Relaxed structures from a DFT study of vanadium on W's site in free-standing monolayer WSe2 (2H) under 2% biaxial tension

They can include metastable forms and reference structures, such as a clean host or a free molecule. Learned potentials proposed many of the starting structures, and made any amorphous part.

A slab (Se72VW35, charge -1), relaxed in r2SCAN+rVV10:
108
Lattice="20.191 0 0 -10.0955 17.4859 0 0 0 19" pbc="T T F"
Se 0.001 1.909 7.888
Se 3.361 1.94 7.861
Se 6.728 1.94 7.862
Se 10.095 1.941 7.86
Se 13.463 1.94 7.859
Se 16.831 1.941 7.858
Se -1.679 4.857 7.857
Se 1.68 4.856 7.858
Se 5.045 4.856 7.863
Se 8.411 4.856 7.862
Se 11.779 4.857 7.86
Se 15.147 4.857 7.86
Se -3.363 7.772 7.859
Se 0.001 7.772 7.86
Se 3.364 7.771 7.86
Se 6.729 7.771 7.861
Se 10.096 7.772 7.861
Se 13.462 7.772 7.86
Se -5.046 10.687 7.86
Se -1.682 10.686 7.859
Se 1.682 10.685 7.859
Se 5.047 10.686 7.859
Se 8.412 10.688 7.861
Se 11.78 10.688 7.861
Se -6.729 13.603 7.857
Se -3.365 13.599 7.86
Se 0 13.599 7.858
Se 3.365 13.599 7.858
Se 6.73 13.602 7.855
Se 10.096 13.604 7.859
Se -8.442 16.531 7.889
Se -5.05 16.512 7.858
Se -1.683 16.512 7.859
Se 1.682 16.512 7.858
Se 5.05 16.512 7.854
Se 8.443 16.531 7.887
V 0 0 9.5
W 3.372 -0.001 9.502
W 16.819 -0.001 9.498
W -1.685 2.92 9.5
W 1.686 2.92 9.502
W 5.045 2.912 9.503
W 8.412 2.912 9.502
W 11.779 2.912 9.5
W 15.146 2.912 9.499
W -3.36 5.83 9.5
W 0 5.829 9.502
W 3.361 5.83 9.503
W 6.729 5.828 9.503
W 10.096 5.828 9.502
W 13.463 5.828 9.501
W -5.045 8.744 9.501
W -1.682 8.744 9.501
W 1.682 8.744 9.502
W 5.046 8.744 9.502
W 8.412 8.744 9.502
W 11.78 8.744 9.501
W -6.726 11.66 9.501
W -3.363 11.656 9.501
W 0 11.657 9.501
W 3.364 11.656 9.5
W 6.726 11.66 9.5
W 10.096 11.66 9.501
W -8.409 14.565 9.501
W -5.047 14.571 9.501
W -1.681 14.57 9.501
W 1.682 14.57 9.499
W 5.047 14.571 9.498
W 8.409 14.565 9.499
W -3.366 17.48 9.502
W 0 17.483 9.5
W 3.366 17.481 9.498
Se -0.001 1.908 11.113
Se 3.361 1.94 11.143
Se 6.728 1.94 11.142
Se 10.096 1.94 11.142
Se 13.464 1.94 11.139
Se 16.83 1.94 11.14
Se -1.68 4.856 11.145
Se 1.679 4.856 11.146
Se 5.045 4.856 11.143
Se 8.412 4.856 11.143
Se 11.78 4.856 11.141
Se 15.147 4.855 11.14
Se -3.363 7.771 11.143
Se 0 7.772 11.143
Se 3.364 7.772 11.144
Se 6.729 7.772 11.143
Se 10.096 7.773 11.142
Se 13.463 7.772 11.142
Se -5.046 10.687 11.143
Se -1.681 10.686 11.143
Se 1.682 10.686 11.143
Se 5.047 10.687 11.142
Se 8.412 10.689 11.141
Se 11.779 10.689 11.141
Se -6.729 13.603 11.145
Se -3.364 13.599 11.142
Se 0.001 13.599 11.142
Se 3.365 13.6 11.14
Se 6.729 13.603 11.143
Se 10.095 13.605 11.141
Se -8.443 16.531 11.113
Se -5.05 16.511 11.146
Se -1.682 16.512 11.143
Se 1.684 16.512 11.141
Se 5.05 16.512 11.142
Se 8.442 16.531 11.111

A slab (Se72VW35, charge -1), relaxed in HSE06:
108
Lattice="20.1177 0 0 -10.0589 17.4225 0 0 0 19" pbc="T T F"
Se 0.003 1.895 7.895
Se 3.352 1.933 7.868
Se 6.703 1.933 7.87
Se 10.057 1.935 7.864
Se 13.413 1.935 7.859
Se 16.77 1.935 7.857
Se -1.673 4.838 7.86
Se 1.674 4.835 7.864
Se 5.026 4.838 7.87
Se 8.38 4.839 7.869
Se 11.735 4.84 7.864
Se 15.091 4.841 7.862
Se -3.352 7.745 7.864
Se 0 7.743 7.865
Se 3.352 7.741 7.867
Se 6.704 7.742 7.868
Se 10.058 7.745 7.867
Se 13.412 7.746 7.866
Se -5.03 10.649 7.866
Se -1.677 10.647 7.865
Se 1.676 10.645 7.863
Se 5.029 10.646 7.863
Se 8.382 10.649 7.866
Se 11.736 10.65 7.868
Se -0.001 13.549 7.862
Se 3.353 13.549 7.86
Se -6.706 13.555 7.865
Se -3.354 13.551 7.867
Se 6.708 13.554 7.858
Se 10.062 13.554 7.863
Se -8.414 16.475 7.898
Se -5.033 16.453 7.866
Se -1.679 16.453 7.865
Se 1.675 16.453 7.859
Se 5.034 16.453 7.854
Se 8.422 16.475 7.892
V 0.001 0 9.5
W 3.359 0.001 9.506
W 16.761 0.001 9.493
W -1.679 2.907 9.498
W 1.681 2.905 9.504
W 5.028 2.902 9.507
W 8.382 2.902 9.505
W 11.736 2.902 9.499
W 15.091 2.903 9.495
W -3.35 5.809 9.499
W -0.001 5.807 9.502
W 3.348 5.807 9.506
W 6.704 5.807 9.506
W 10.058 5.808 9.504
W 13.413 5.808 9.501
W -5.028 8.713 9.503
W -1.676 8.712 9.502
W 1.676 8.712 9.503
W 5.027 8.712 9.504
W 8.381 8.712 9.504
W 11.736 8.713 9.504
W -6.703 11.618 9.505
W -3.352 11.614 9.504
W 0 11.615 9.501
W 3.352 11.614 9.499
W 6.702 11.618 9.5
W 10.058 11.618 9.503
W -5.029 14.519 9.506
W -1.675 14.517 9.503
W 1.676 14.518 9.497
W 5.03 14.519 9.495
W 8.383 14.514 9.498
W 11.736 14.514 9.504
W -3.354 17.418 9.506
W 0 17.42 9.5
W 3.355 17.418 9.494
Se -0.003 1.893 11.106
Se 3.349 1.933 11.144
Se 6.705 1.933 11.143
Se 10.062 1.933 11.138
Se 13.416 1.932 11.132
Se 16.768 1.933 11.133
Se -1.675 4.835 11.139
Se 1.671 4.835 11.144
Se 5.025 4.839 11.143
Se 8.382 4.838 11.142
Se 11.738 4.837 11.138
Se 15.091 4.837 11.135
Se -3.352 7.742 11.139
Se -0.001 7.742 11.14
Se 3.351 7.743 11.142
Se 6.704 7.745 11.142
Se 10.059 7.745 11.141
Se 13.413 7.743 11.14
Se -5.029 10.648 11.142
Se -1.675 10.647 11.14
Se 1.677 10.648 11.139
Se 5.028 10.65 11.139
Se 8.379 10.652 11.139
Se 11.735 10.65 11.14
Se -6.707 13.555 11.145
Se -3.352 13.55 11.141
Se 0.003 13.55 11.138
Se 3.355 13.553 11.134
Se 6.706 13.557 11.136
Se 10.057 13.556 11.14
Se -8.419 16.475 11.11
Se -5.033 16.453 11.146
Se -1.675 16.453 11.141
Se 1.68 16.453 11.135
Se 5.034 16.453 11.134
Se 8.417 16.476 11.101

A slab (Se72VW35, charge -2, net moment 1 μB), relaxed in r2SCAN+rVV10:
108
Lattice="20.191 0 0 -10.0955 17.4859 0 0 0 19" pbc="T T F"
Se 0 1.921 7.892
Se 3.362 1.941 7.859
Se 6.729 1.94 7.863
Se 10.096 1.942 7.861
Se 13.463 1.94 7.863
Se 16.829 1.941 7.859
Se -1.68 4.861 7.857
Se 1.68 4.861 7.857
Se 5.044 4.858 7.863
Se 8.412 4.856 7.862
Se 11.78 4.856 7.862
Se 15.148 4.857 7.863
Se -3.363 7.774 7.86
Se 0 7.775 7.861
Se 3.363 7.774 7.86
Se 6.729 7.772 7.861
Se 10.096 7.774 7.862
Se 13.462 7.772 7.861
Se -5.045 10.687 7.86
Se -1.681 10.687 7.86
Se 1.682 10.687 7.86
Se 5.045 10.687 7.86
Se 8.411 10.689 7.863
Se 11.78 10.689 7.863
Se -6.726 13.601 7.857
Se -3.363 13.599 7.861
Se 0 13.599 7.86
Se 3.363 13.599 7.861
Se 6.726 13.601 7.857
Se 10.096 13.604 7.859
Se -8.433 16.526 7.892
Se -5.046 16.511 7.857
Se -1.682 16.512 7.86
Se 1.682 16.512 7.86
Se 5.046 16.511 7.857
Se 8.433 16.526 7.892
V -0.001 0 9.5
W 3.384 0.004 9.5
W 16.807 0.004 9.5
W 1.695 2.929 9.5
W 5.043 2.912 9.5
W 8.413 2.912 9.5
W 11.778 2.912 9.5
W 15.148 2.912 9.5
W 18.496 2.929 9.5
W -3.359 5.834 9.5
W 0 5.833 9.5
W 3.359 5.834 9.5
W 6.729 5.83 9.5
W 10.096 5.829 9.5
W 13.463 5.83 9.5
W -5.045 8.745 9.5
W -1.681 8.747 9.5
W 1.682 8.746 9.5
W 5.046 8.745 9.5
W 8.412 8.744 9.5
W 11.78 8.744 9.5
W -6.723 11.66 9.5
W -3.362 11.657 9.5
W 0 11.658 9.5
W 3.362 11.657 9.5
W 6.723 11.66 9.5
W 10.096 11.663 9.5
W -5.044 14.57 9.5
W -1.68 14.569 9.5
W 1.681 14.569 9.5
W 5.045 14.57 9.5
W 8.407 14.554 9.5
W 11.784 14.553 9.5
W -3.364 17.478 9.5
W 0 17.483 9.5
W 3.364 17.478 9.5
Se 0 1.92 11.107
Se 3.362 1.941 11.141
Se 6.729 1.94 11.137
Se 10.096 1.942 11.139
Se 13.463 1.94 11.137
Se 16.829 1.941 11.141
Se -1.68 4.861 11.143
Se 1.681 4.861 11.143
Se 5.044 4.858 11.137
Se 8.411 4.856 11.138
Se 11.78 4.856 11.138
Se 15.148 4.857 11.137
Se -3.363 7.774 11.14
Se 0 7.775 11.139
Se 3.363 7.774 11.14
Se 6.729 7.772 11.138
Se 10.096 7.774 11.138
Se 13.462 7.772 11.138
Se -5.045 10.687 11.14
Se -1.681 10.687 11.14
Se 1.682 10.687 11.14
Se 5.045 10.687 11.14
Se 8.411 10.689 11.137
Se 11.78 10.689 11.137
Se -6.726 13.601 11.142
Se -3.363 13.599 11.139
Se 0 13.599 11.14
Se 3.363 13.599 11.139
Se 6.726 13.601 11.143
Se 10.096 13.604 11.141
Se -8.433 16.526 11.107
Se -5.046 16.511 11.143
Se -1.682 16.512 11.139
Se 1.682 16.512 11.14
Se 5.046 16.511 11.143
Se 8.433 16.526 11.108

A slab (Se72VW35, charge -2, net moment 3 μB), relaxed in r2SCAN+rVV10:
108
Lattice="20.191 0 0 -10.0955 17.4859 0 0 0 19" pbc="T T F"
Se -1.679 4.944 7.807
Se -8.364 16.486 7.847
Se 4.975 16.467 7.807
Se -0.023 1.925 7.923
Se 3.365 1.935 7.859
Se 6.732 1.939 7.862
Se 10.098 1.939 7.861
Se 13.469 1.933 7.862
Se 16.87 1.917 7.914
Se 1.679 4.864 7.861
Se 5.045 4.855 7.864
Se 8.415 4.855 7.86
Se 11.785 4.853 7.864
Se 15.155 4.854 7.862
Se -3.367 7.79 7.861
Se 0.007 7.791 7.86
Se 3.366 7.774 7.859
Se 6.732 7.77 7.861
Se 10.098 7.77 7.86
Se 13.465 7.771 7.861
Se -5.041 10.687 7.855
Se -1.68 10.691 7.856
Se 1.679 10.687 7.855
Se 5.046 10.683 7.859
Se 8.413 10.689 7.864
Se 11.782 10.685 7.862
Se -6.713 13.586 7.858
Se -3.358 13.595 7.858
Se -0.004 13.595 7.856
Se 3.351 13.583 7.86
Se 6.723 13.599 7.861
Se 10.101 13.604 7.859
Se -5.027 16.506 7.858
Se -1.681 16.507 7.855
Se 1.665 16.506 7.861
Se 8.417 16.542 7.924
W 1.702 2.927 9.5
W 5.046 2.908 9.5
W 8.416 2.913 9.5
W 11.784 2.905 9.5
W 15.144 2.913 9.5
W -1.666 3.099 9.5
W -3.351 5.849 9.5
W 3.361 5.836 9.5
W 6.732 5.826 9.5
W 10.098 5.827 9.5
W 13.471 5.828 9.5
W -0.01 5.853 9.5
W 5.048 8.742 9.5
W 8.415 8.742 9.5
W 11.78 8.74 9.5
W -5.048 8.755 9.5
W -1.679 8.758 9.5
W 1.688 8.756 9.5
W -6.715 11.648 9.5
W 3.356 11.645 9.5
W -3.361 11.655 9.5
W 0 11.657 9.5
W 6.721 11.656 9.5
W 10.1 11.661 9.5
W -8.387 14.548 9.5
W 8.411 14.548 9.5
W -5.033 14.563 9.5
W -1.679 14.568 9.5
W 1.671 14.561 9.5
W 5.021 14.568 9.5
V -9.941 17.397 9.5
W 6.579 17.378 9.5
W -6.698 17.475 9.5
W -3.35 17.476 9.5
W -0.011 17.479 9.5
W 3.355 17.463 9.5
Se -0.023 1.925 11.077
Se 3.365 1.936 11.141
Se 6.733 1.939 11.138
Se 10.098 1.939 11.14
Se 13.469 1.933 11.138
Se 16.87 1.917 11.086
Se 1.679 4.864 11.139
Se 5.045 4.855 11.136
Se 8.415 4.855 11.14
Se 11.785 4.853 11.136
Se 15.155 4.854 11.138
Se -3.367 7.79 11.139
Se 0.007 7.792 11.14
Se 3.366 7.774 11.141
Se 6.732 7.77 11.139
Se 10.098 7.77 11.14
Se 13.465 7.771 11.139
Se -5.041 10.687 11.145
Se -1.68 10.691 11.143
Se 1.679 10.687 11.145
Se 5.046 10.683 11.141
Se 8.413 10.689 11.136
Se 11.782 10.685 11.138
Se -6.713 13.586 11.142
Se -3.357 13.595 11.142
Se -0.004 13.595 11.144
Se 3.351 13.583 11.14
Se 6.722 13.599 11.139
Se 10.101 13.604 11.141
Se -5.027 16.506 11.142
Se -1.68 16.507 11.145
Se 1.665 16.506 11.139
Se 8.417 16.542 11.077
Se -1.679 4.944 11.193
Se -8.364 16.486 11.153
Se 4.975 16.467 11.193

A slab (Se72VW35, charge +1, net moment 2 μB), relaxed in rev-vdW-DF2:
108
Lattice="20.2228 0 0 -10.1114 17.5135 0 0 0 19" pbc="T T F"
Se 3.377 1.949 7.838
Se 6.743 1.944 7.843
Se 10.11 1.947 7.841
Se 13.483 1.946 7.843
Se 16.858 1.941 7.845
Se -1.682 4.877 7.837
Se 1.687 4.866 7.844
Se 5.056 4.868 7.843
Se 8.428 4.866 7.84
Se 11.797 4.864 7.843
Se 15.166 4.865 7.842
Se -3.371 7.784 7.843
Se 0 7.789 7.841
Se 3.372 7.787 7.838
Se 6.741 7.782 7.841
Se 10.111 7.784 7.843
Se 13.483 7.784 7.839
Se -5.056 10.702 7.843
Se -1.683 10.704 7.839
Se 1.683 10.701 7.841
Se 5.052 10.7 7.841
Se 8.427 10.703 7.842
Se 11.796 10.701 7.842
Se -6.728 13.618 7.836
Se -3.367 13.619 7.842
Se -0.002 13.621 7.841
Se 3.366 13.619 7.842
Se 6.727 13.611 7.833
Se 10.111 13.63 7.846
Se -5.054 16.541 7.844
Se -1.681 16.54 7.838
Se 1.681 16.538 7.841
Se 5.04 16.533 7.834
Se -0.001 1.923 7.874
Se -8.446 16.55 7.874
Se 8.445 16.551 7.888
V 0.032 0.015 9.5
W 3.372 0.009 9.5
W 10.111 0 9.5
W 13.476 -0.001 9.5
W -1.689 2.945 9.5
W 1.694 2.915 9.5
W 5.059 2.921 9.501
W 8.426 2.922 9.501
W 11.796 2.915 9.5
W 15.175 2.917 9.5
W 0.002 5.844 9.5
W 3.371 5.848 9.501
W 6.744 5.836 9.501
W 10.112 5.838 9.501
W 13.481 5.842 9.5
W 16.852 5.835 9.5
W -5.057 8.756 9.5
W -1.686 8.762 9.501
W 1.687 8.756 9.501
W 5.056 8.756 9.5
W 8.423 8.758 9.5
W 11.8 8.754 9.5
W -3.366 11.672 9.501
W 0 11.676 9.5
W 3.366 11.674 9.5
W 6.739 11.671 9.5
W 10.113 11.683 9.5
W 13.479 11.677 9.5
W -8.405 14.578 9.5
W -5.051 14.594 9.5
W -1.685 14.597 9.501
W 1.682 14.591 9.5
W 5.055 14.593 9.5
W 8.396 14.577 9.5
W -3.362 17.508 9.501
W 6.711 17.497 9.5
Se -0.001 1.923 11.126
Se -8.446 16.55 11.127
Se 8.445 16.551 11.112
Se 3.376 1.949 11.163
Se 6.743 1.944 11.158
Se 10.11 1.947 11.16
Se 13.483 1.946 11.158
Se 16.858 1.941 11.155
Se -1.682 4.877 11.164
Se 1.687 4.866 11.157
Se 5.056 4.869 11.159
Se 8.428 4.866 11.161
Se 11.797 4.863 11.158
Se 15.166 4.865 11.159
Se -3.371 7.784 11.158
Se 0 7.789 11.16
Se 3.372 7.787 11.163
Se 6.741 7.782 11.16
Se 10.111 7.785 11.158
Se 13.483 7.784 11.162
Se -5.056 10.703 11.158
Se -1.683 10.704 11.162
Se 1.684 10.701 11.16
Se 5.052 10.701 11.159
Se 8.427 10.703 11.158
Se 11.796 10.701 11.159
Se -6.729 13.618 11.165
Se -3.367 13.62 11.16
Se -0.002 13.621 11.16
Se 3.366 13.619 11.159
Se 6.727 13.612 11.167
Se 10.111 13.63 11.154
Se -5.054 16.541 11.157
Se -1.681 16.54 11.163
Se 1.681 16.538 11.16
Se 5.041 16.533 11.166

A slab (Se72VW35, net moment 1 μB), relaxed in rev-vdW-DF2:
108
Lattice="20.2228 0 0 -10.1114 17.5135 0 0 0 19" pbc="T T F"
Se 3.371 1.948 7.836
Se 6.743 1.944 7.84
Se 10.111 1.944 7.841
Se 13.485 1.945 7.843
Se -1.681 4.877 7.83
Se 1.686 4.866 7.838
Se 5.053 4.865 7.842
Se 8.427 4.866 7.84
Se 11.8 4.863 7.844
Se 15.169 4.862 7.843
Se -3.369 7.784 7.843
Se 0 7.786 7.842
Se 3.37 7.788 7.838
Se 6.741 7.784 7.841
Se 10.111 7.784 7.841
Se 13.483 7.785 7.841
Se -5.056 10.703 7.84
Se -1.685 10.706 7.84
Se 1.686 10.703 7.842
Se 5.052 10.702 7.839
Se 8.424 10.706 7.844
Se 11.799 10.703 7.841
Se -6.744 13.627 7.842
Se -3.369 13.621 7.84
Se -0.002 13.62 7.841
Se 3.369 13.621 7.844
Se 6.74 13.621 7.841
Se 10.109 13.621 7.838
Se -5.061 16.54 7.842
Se -1.686 16.54 7.841
Se 1.686 16.539 7.845
Se 5.046 16.531 7.832
Se 0 1.913 7.878
Se 16.865 1.938 7.851
Se -8.453 16.556 7.862
Se 8.454 16.556 7.879
W 3.367 0.01 9.497
W 10.111 -0.001 9.5
W 13.486 -0.001 9.501
W 1.694 2.923 9.497
W 5.057 2.915 9.497
W 8.426 2.92 9.498
W 11.796 2.914 9.5
W 15.174 2.915 9.5
W -1.679 2.954 9.499
W -3.367 5.834 9.499
W 0 5.837 9.498
W 3.368 5.847 9.498
W 6.74 5.837 9.498
W 10.112 5.838 9.499
W 13.486 5.841 9.5
W -5.055 8.758 9.499
W -1.684 8.762 9.499
W 1.686 8.757 9.499
W 5.054 8.758 9.499
W 8.426 8.758 9.499
W 11.796 8.756 9.499
W -6.74 11.677 9.499
W -3.371 11.676 9.499
W 0 11.676 9.5
W 3.371 11.675 9.5
W 6.732 11.674 9.5
W 10.115 11.677 9.499
W -5.051 14.592 9.498
W -1.686 14.595 9.499
W 1.681 14.591 9.501
W 5.056 14.595 9.501
W 8.427 14.586 9.5
W 11.787 14.593 9.498
V -10.082 17.497 9.499
W -3.371 17.512 9.498
W 6.713 17.491 9.501
Se 0.002 1.914 11.119
Se 16.866 1.939 11.149
Se -8.452 16.556 11.134
Se 8.455 16.556 11.12
Se 3.371 1.948 11.159
Se 6.742 1.944 11.156
Se 10.109 1.945 11.158
Se 13.485 1.946 11.158
Se -1.68 4.878 11.167
Se 1.687 4.865 11.157
Se 5.053 4.864 11.153
Se 8.426 4.866 11.156
Se 11.799 4.864 11.155
Se 15.169 4.863 11.157
Se -3.369 7.784 11.155
Se 0 7.785 11.156
Se 3.37 7.787 11.159
Se 6.741 7.783 11.156
Se 10.11 7.784 11.157
Se 13.482 7.786 11.157
Se -5.056 10.704 11.157
Se -1.686 10.705 11.158
Se 1.685 10.702 11.157
Se 5.053 10.701 11.16
Se 8.425 10.705 11.154
Se 11.799 10.703 11.157
Se -6.744 13.627 11.154
Se -3.37 13.621 11.158
Se -0.003 13.62 11.159
Se 3.369 13.62 11.158
Se 6.741 13.62 11.16
Se 10.111 13.621 11.16
Se -5.062 16.541 11.154
Se -1.687 16.541 11.157
Se 1.685 16.539 11.157
Se 5.047 16.531 11.17

A slab (Se72VW35, charge -1), relaxed in rev-vdW-DF2:
108
Lattice="20.2228 0 0 -10.1114 17.5135 0 0 0 19" pbc="T T F"
Se 3.366 1.944 7.846
Se 6.738 1.943 7.847
Se 10.111 1.945 7.845
Se 13.484 1.944 7.844
Se 16.857 1.944 7.842
Se -1.682 4.865 7.841
Se 1.683 4.864 7.843
Se 5.052 4.864 7.847
Se 8.425 4.864 7.846
Se 11.797 4.864 7.845
Se 15.17 4.865 7.844
Se -3.369 7.785 7.844
Se 0 7.784 7.845
Se 3.369 7.784 7.845
Se 6.74 7.784 7.846
Se 10.111 7.785 7.846
Se 13.483 7.785 7.845
Se -5.054 10.704 7.844
Se -1.685 10.703 7.844
Se 1.684 10.702 7.844
Se 5.054 10.703 7.843
Se 8.425 10.705 7.845
Se 11.798 10.706 7.846
Se -6.74 13.625 7.842
Se -3.37 13.621 7.845
Se -0.001 13.621 7.843
Se 3.37 13.621 7.843
Se 6.74 13.624 7.84
Se 10.112 13.626 7.843
Se -5.058 16.538 7.842
Se -1.686 16.539 7.844
Se 1.685 16.539 7.842
Se 5.058 16.538 7.839
Se 0.001 1.912 7.873
Se -8.455 16.558 7.873
Se 8.456 16.558 7.871
V -0.001 0 9.5
W 3.377 -0.001 9.502
W 16.845 0 9.498
W -1.688 2.925 9.5
W 1.688 2.925 9.502
W 5.053 2.917 9.503
W 8.425 2.917 9.502
W 11.797 2.917 9.5
W 15.17 2.917 9.499
W -3.366 5.84 9.501
W 0 5.839 9.502
W 3.366 5.84 9.503
W 6.739 5.838 9.503
W 10.111 5.838 9.502
W 13.484 5.838 9.501
W -5.053 8.758 9.501
W -1.684 8.758 9.501
W 1.685 8.758 9.502
W 5.054 8.758 9.502
W 8.425 8.758 9.502
W 11.798 8.758 9.501
W -6.737 11.678 9.501
W -3.369 11.675 9.501
W 0 11.676 9.501
W 3.369 11.675 9.5
W 6.737 11.678 9.5
W 10.112 11.679 9.501
W -8.423 14.589 9.501
W -5.055 14.594 9.502
W -1.684 14.593 9.501
W 1.684 14.593 9.499
W 5.055 14.594 9.498
W 8.422 14.589 9.499
W -3.371 17.508 9.502
W 0 17.511 9.5
W 3.371 17.508 9.498
Se -0.001 1.912 11.128
Se -8.457 16.557 11.128
Se 8.455 16.557 11.127
Se 3.366 1.943 11.159
Se 6.739 1.943 11.158
Se 10.112 1.944 11.157
Se 13.485 1.943 11.155
Se 16.856 1.943 11.155
Se -1.682 4.864 11.16
Se 1.682 4.864 11.161
Se 5.052 4.864 11.158
Se 8.425 4.864 11.158
Se 11.798 4.864 11.157
Se 15.171 4.863 11.156
Se -3.369 7.784 11.158
Se 0 7.784 11.158
Se 3.369 7.785 11.159
Se 6.74 7.785 11.158
Se 10.112 7.785 11.158
Se 13.484 7.784 11.157
Se -5.055 10.704 11.158
Se -1.684 10.703 11.158
Se 1.685 10.704 11.158
Se 5.055 10.705 11.158
Se 8.425 10.707 11.156
Se 11.798 10.706 11.157
Se -6.74 13.625 11.161
Se -3.37 13.621 11.158
Se 0.001 13.621 11.158
Se 3.37 13.622 11.156
Se 6.74 13.625 11.158
Se 10.111 13.627 11.157
Se -5.058 16.538 11.161
Se -1.685 16.539 11.158
Se 1.686 16.539 11.156
Se 5.058 16.538 11.158
